Relaxed structures: I-42d CdSnAs2(100) on Pm-3m BaSnO3(100)

1 cell of CdSnAs2(100) on 4 of BaSnO3(100), with [010] along [011]; the film is strained by −2.7% and −4.7% in the plane and +4.4% along its normal. The learned potential PET-MAD placed the film on the substrate, for up to three pairs of terminations. DFT then relaxed up to 6 Å on each side of the interface, with the rest of the substrate held and the rest of the film rigid, and the same atoms of each slab alone.

The interface (32 As, 20 Ba, 16 Cd, 60 O and 36 Sn atoms), relaxed in r2SCAN+rVV10:
164
Lattice="4.1233 4.1233 0 -8.2465 8.2465 0 0 0 60.48" pbc="T T F"
O 2.059 2.06 7.619
O -2.065 6.183 7.619
O 2.059 6.183 7.619
O -2.065 10.307 7.619
Ba -4.122 4.122 7.743
Ba 0.001 4.122 7.743
Ba -8.245 8.245 7.743
Ba -4.122 8.245 7.743
O 0 2.06 9.68
Sn 2.06 2.059 9.658
O -2.061 4.122 9.68
O 2.062 4.122 9.68
O -4.123 6.183 9.68
Sn -2.063 6.183 9.658
O 0 6.183 9.68
Sn 2.061 6.183 9.658
O -6.184 8.245 9.68
O -2.061 8.245 9.68
O -4.123 10.306 9.68
Sn -2.063 10.306 9.658
O -2.063 2.062 11.729
O 2.061 2.062 11.729
O -6.186 6.185 11.729
O -2.063 6.185 11.729
Ba -0.003 4.12 11.758
Ba 4.121 4.12 11.758
Ba -4.126 8.244 11.758
Ba -0.002 8.244 11.758
Sn -2.062 2.062 13.792
O 0 2.062 13.792
Sn 2.062 2.062 13.792
O -2.062 4.123 13.792
O 2.062 4.123 13.792
Sn -6.185 6.185 13.792
O -4.123 6.185 13.792
Sn -2.062 6.185 13.792
O 0 6.185 13.792
O -6.185 8.246 13.792
O -2.062 8.246 13.792
O -4.123 10.308 13.792
Ba 0 0 15.854
O -2.062 2.062 15.854
O 2.062 2.062 15.854
Ba -4.123 4.123 15.854
Ba 0 4.123 15.854
O -6.185 6.185 15.854
O -2.062 6.185 15.854
Ba -4.123 8.246 15.854
Sn -2.062 2.062 17.916
O 0 2.062 17.916
Sn 2.062 2.062 17.916
O -2.062 4.123 17.916
O 2.062 4.123 17.916
Sn -6.185 6.185 17.916
O -4.123 6.185 17.916
Sn -2.062 6.185 17.916
O 0 6.185 17.916
O -6.185 8.246 17.916
O -2.062 8.246 17.916
O -4.123 10.308 17.916
Ba 0 0 19.977
O -2.062 2.062 19.977
O 2.062 2.062 19.977
Ba -4.123 4.123 19.977
Ba 0 4.123 19.977
O -6.185 6.185 19.977
O -2.062 6.185 19.977
Ba -4.123 8.246 19.977
O -2.096 4.13 22.004
O -0.003 6.148 21.966
Sn -2.062 6.183 22.031
Sn 2.06 6.186 22.02
O -6.2 8.237 22.032
O -2.064 8.252 22.032
O -4.123 10.291 21.965
Sn -2.09 10.308 22.046
O 0.016 2.079 22.104
O 2.105 4.119 22.063
O -4.145 6.189 22.116
Sn -6.162 10.302 22.071
Ba 0.003 8.179 24.001
Ba -0.013 0.046 24.083
Ba 0.023 4.116 24.104
O 1.985 6.236 24.05
O -1.941 6.26 24.083
Ba -4.164 8.221 24.078
O -6.008 10.21 24.18
O -2.316 10.363 24.158
O -4.179 5.926 25.765
O -1.975 4.139 25.941
O 2.053 4.198 25.87
O 0.077 2.007 26.02
Sn -2.079 2.1 26.106
Sn -2.244 6.125 26.107
Sn -6.114 6.144 26.185
O 0.005 6.309 26.236
O -2.42 8.229 26.262
Sn 2.188 2.19 26.386
O -5.686 8.099 26.54
O -3.848 10.478 27.025
As -0.283 1.901 27.931
As -0.57 6.48 28.049
Cd -4.076 8.359 28.117
Cd -3.933 11.782 28.856
Sn -4.174 4.868 28.969
Sn -0.081 4.16 29.226
As -2.291 8.21 30.243
As -5.982 8.073 30.395
As 2.178 3.965 30.467
As -2.264 4.049 30.602
Cd -2.2 6.224 32.028
Sn -6.342 10.12 32.001
Sn -2.218 10.168 31.993
Cd 1.902 6.025 32.068
As -0.146 1.936 33.616
As -4.283 6.086 33.614
As -4.278 10.194 33.557
As -0.152 6.072 33.664
Sn -0.143 3.996 35.205
Cd -4.288 8.16 35.216
Sn -0.167 8.153 35.203
Cd -4.261 12.229 35.216
As -2.217 4.01 36.751
As 1.902 4.024 36.809
As -2.208 8.121 36.811
As -6.337 8.134 36.858
Sn 1.894 1.968 38.398
Cd -2.2 6.044 38.41
Cd 1.896 6.098 38.41
Sn -2.204 10.181 38.399
As -4.278 10.194 39.946
As -0.146 1.936 40.005
As -4.283 6.086 40.003
As -0.152 6.072 40.053
Sn -0.143 3.996 41.594
Cd -4.288 8.16 41.605
Sn -0.167 8.153 41.592
Cd -4.261 12.229 41.605
As -2.217 4.01 43.14
As 1.902 4.024 43.197
As -6.337 8.134 43.247
As -2.208 8.121 43.2
Sn 1.894 1.968 44.786
Cd -2.2 6.044 44.799
Cd 1.896 6.098 44.799
Sn -2.204 10.181 44.788
As -4.278 10.194 46.334
As -0.146 1.936 46.394
As -4.283 6.086 46.392
As -0.152 6.072 46.442
Cd 3.921 3.963 47.932
Sn -0.103 4.028 48.024
Sn -0.12 8.138 47.989
Cd -4.203 8.164 48.004
As -6.386 8.071 49.443
As 1.934 3.794 49.632
As -2.191 4.03 49.642
As -2.119 8.195 49.612
Cd -1.313 1.815 50.768
Cd -2.891 6.179 51.032
Sn 1.514 1.695 51.196
Sn -2.398 10.276 51.18
As -4.54 9.461 52.718
As -4.577 6.985 52.857

The strained slab of I-42d CdSnAs2(100) alone (32 As, 16 Cd and 16 Sn atoms), relaxed in r2SCAN+rVV10:
64
Lattice="4.1233 4.1233 0 -8.2465 8.2465 0 0 0 40.32" pbc="T T F"
As -1.117 2.252 7.333
As 0.529 6.321 7.472
Sn -0.285 4.194 9.021
Sn -4.084 4.397 8.987
Cd -0.312 0.577 9.15
Cd -4.198 7.211 9.369
As -6.413 8.097 10.515
As -2.075 8.114 10.531
As 1.803 3.892 10.567
As -2.211 4.078 10.741
Sn -2.301 10.145 12.141
Sn 1.858 1.887 12.173
Cd 1.831 6 12.15
Cd -2.238 6.15 12.245
As -4.336 10.18 13.715
As -0.203 1.921 13.775
As -4.341 6.071 13.773
As -0.21 6.057 13.822
Sn -0.2 3.981 15.363
Cd 3.928 3.968 15.374
Cd -4.346 8.145 15.374
Sn -0.225 8.138 15.361
As -2.274 3.995 16.91
As 1.844 4.009 16.967
As -6.395 8.119 17.017
As -2.265 8.106 16.969
Sn 1.837 1.953 18.556
Cd -2.257 6.029 18.569
Cd 1.839 6.083 18.569
Sn -2.262 10.166 18.558
As -4.336 10.18 20.104
As -0.203 1.921 20.164
As -4.341 6.071 20.162
As -0.21 6.057 20.211
Sn -0.2 3.981 21.752
Cd 3.928 3.968 21.763
Cd -4.346 8.145 21.763
Sn -0.225 8.138 21.75
As -2.274 3.995 23.298
As 1.844 4.009 23.356
As -6.395 8.119 23.406
As -2.265 8.106 23.358
Sn 1.837 1.953 24.945
Sn -2.262 10.166 24.947
Cd -2.257 6.029 24.957
Cd 1.839 6.083 24.958
As -4.336 10.18 26.493
As -0.203 1.921 26.552
As -4.341 6.071 26.55
As -0.21 6.057 26.6
Cd 3.864 3.948 28.091
Sn -0.178 8.123 28.148
Sn -0.16 4.013 28.182
Cd -4.261 8.149 28.162
As -6.443 8.056 29.602
As 1.877 3.779 29.79
As -2.248 4.015 29.801
As -2.176 8.18 29.771
Cd -1.37 1.8 30.927
Cd -2.949 6.164 31.191
Sn -2.456 10.261 31.338
Sn 1.456 1.68 31.355
As -4.597 9.447 32.876
As -4.634 6.97 33.016

The interface (32 As, 20 Ba, 16 Cd, 60 O and 36 Sn atoms), relaxed in r2SCAN+rVV10:
164
Lattice="4.1233 4.1233 0 -8.2465 8.2465 0 0 0 60.48" pbc="T T F"
O -0.001 2.059 7.271
Sn 2.06 2.06 7.29
O -2.059 4.122 7.271
O 2.064 4.122 7.271
O -4.124 6.182 7.271
Sn -2.063 6.184 7.29
O -0.001 6.182 7.271
Sn 2.06 6.184 7.29
O -6.182 8.245 7.271
O -2.059 8.245 7.271
O -4.124 10.306 7.271
Sn -2.063 10.307 7.29
O 2.062 2.061 9.316
Ba -0.002 4.12 9.262
O -2.062 6.184 9.316
O 2.062 6.184 9.316
Ba -4.125 8.243 9.262
Ba -0.002 8.243 9.262
O -2.062 10.307 9.316
Ba -4.125 12.366 9.262
O 0.001 2.061 11.372
O -2.059 4.122 11.373
O 2.064 4.122 11.373
O -4.122 6.184 11.372
Sn -2.061 6.183 11.378
O 0.001 6.184 11.372
Sn 2.062 6.183 11.378
O -6.183 8.245 11.373
O -2.059 8.245 11.373
Sn -6.184 10.306 11.378
O -4.123 10.308 11.372
Sn -2.061 10.306 11.378
Ba 0 0 13.432
O -2.062 2.062 13.432
O 2.062 2.062 13.432
Ba -4.123 4.123 13.432
Ba 0 4.123 13.432
O -6.185 6.185 13.432
O -2.062 6.185 13.432
Ba -4.123 8.246 13.432
Sn -2.062 2.062 15.494
O 0 2.062 15.494
Sn 2.062 2.062 15.494
O -2.062 4.123 15.494
O 2.062 4.123 15.494
Sn -6.185 6.185 15.494
O -4.123 6.185 15.494
Sn -2.062 6.185 15.494
O 0 6.185 15.494
O -6.185 8.246 15.494
O -2.062 8.246 15.494
O -4.123 10.308 15.494
Ba 0 0 17.556
O -2.062 2.062 17.556
O 2.062 2.062 17.556
Ba -4.123 4.123 17.556
Ba 0 4.123 17.556
O -6.185 6.185 17.556
O -2.062 6.185 17.556
Ba -4.123 8.246 17.556
Sn -2.062 2.062 19.617
O 0 2.062 19.617
Sn 2.062 2.062 19.617
O -2.062 4.123 19.617
O 2.062 4.123 19.617
Sn -6.185 6.185 19.617
O -4.123 6.185 19.617
Sn -2.062 6.185 19.617
O 0 6.185 19.617
O -6.185 8.246 19.617
O -2.062 8.246 19.617
O -4.123 10.308 19.617
Ba -4.114 4.113 21.647
Ba 4.121 4.123 21.646
Ba -4.122 8.246 21.631
Ba 0.001 4.117 21.65
O -6.131 6.141 21.694
O -2.079 6.216 21.712
O 2.011 6.223 21.693
O -6.157 10.266 21.672
O 0.01 2.04 23.663
O 2.066 4.113 23.65
Sn -6.17 6.177 23.739
Sn 2.064 6.173 23.749
Sn -6.169 10.293 23.713
O -4.085 10.296 23.707
O -2.077 4.139 23.789
Sn -2.065 6.179 23.771
O -0.032 6.166 23.849
O -6.174 8.214 23.767
O -4.122 6.192 23.882
O -2.033 8.24 23.908
O 2.083 2.107 25.727
Ba 0.139 3.951 25.702
Ba 4.053 4.159 25.73
Ba -4.175 8.362 25.736
O -1.988 2.016 25.758
Ba -4.003 4.036 25.806
O -2.278 10.363 25.903
O -2.255 6.14 25.964
As -1.523 5.841 27.678
As -5.955 6.409 27.741
Sn -6.457 8.833 28.928
Sn -2.604 7.967 28.974
Cd -2.662 4.086 29.234
Cd 1.756 3.366 29.672
As -4.652 7.87 30.585
As -0.609 7.971 30.692
As -4.199 12.093 30.674
As -0.526 3.834 30.759
Sn -0.447 1.71 32.298
Cd -4.579 5.912 32.32
Sn -0.446 5.934 32.297
Cd -4.516 9.891 32.263
As 1.62 5.933 33.831
As 1.615 1.825 33.889
As -2.494 5.922 33.891
As -2.5 10.058 33.939
Cd -2.486 3.845 35.49
Cd 1.61 3.899 35.491
Sn -6.639 8.015 35.478
Sn -2.49 7.982 35.48
As -4.565 7.995 37.026
As -0.438 3.873 37.133
As 3.691 3.86 37.086
As -0.446 8.01 37.083
Sn -0.429 1.797 38.674
Cd -4.575 5.961 38.685
Sn -0.454 5.953 38.672
Cd -4.548 10.03 38.685
As 1.62 5.933 40.22
As 1.615 1.825 40.278
As -2.494 5.922 40.28
As -2.5 10.058 40.328
Cd -2.486 3.845 41.879
Cd 1.61 3.899 41.88
Sn -6.639 8.015 41.867
Sn -2.49 7.982 41.869
As -4.565 7.995 43.415
As -0.438 3.873 43.522
As 3.691 3.86 43.474
As -0.446 8.01 43.472
Sn -0.429 1.797 45.063
Cd -4.575 5.961 45.074
Sn -0.454 5.953 45.061
Cd -4.548 10.03 45.074
As 1.62 5.933 46.609
As 1.615 1.825 46.666
As -2.494 5.922 46.669
As -2.5 10.058 46.716
Cd -2.55 3.826 48.207
Cd 1.695 3.903 48.279
Sn -6.592 8.001 48.264
Sn -2.451 8.013 48.298
As -0.487 3.81 49.718
As 3.78 3.934 49.887
As -0.414 7.78 49.906
As -4.538 8.016 49.917
Cd -3.661 5.801 51.043
Cd -5.239 10.164 51.307
Sn -0.623 1.892 51.455
Sn -0.834 5.68 51.471
As 1.359 5.2 52.993
As 1.322 2.724 53.132
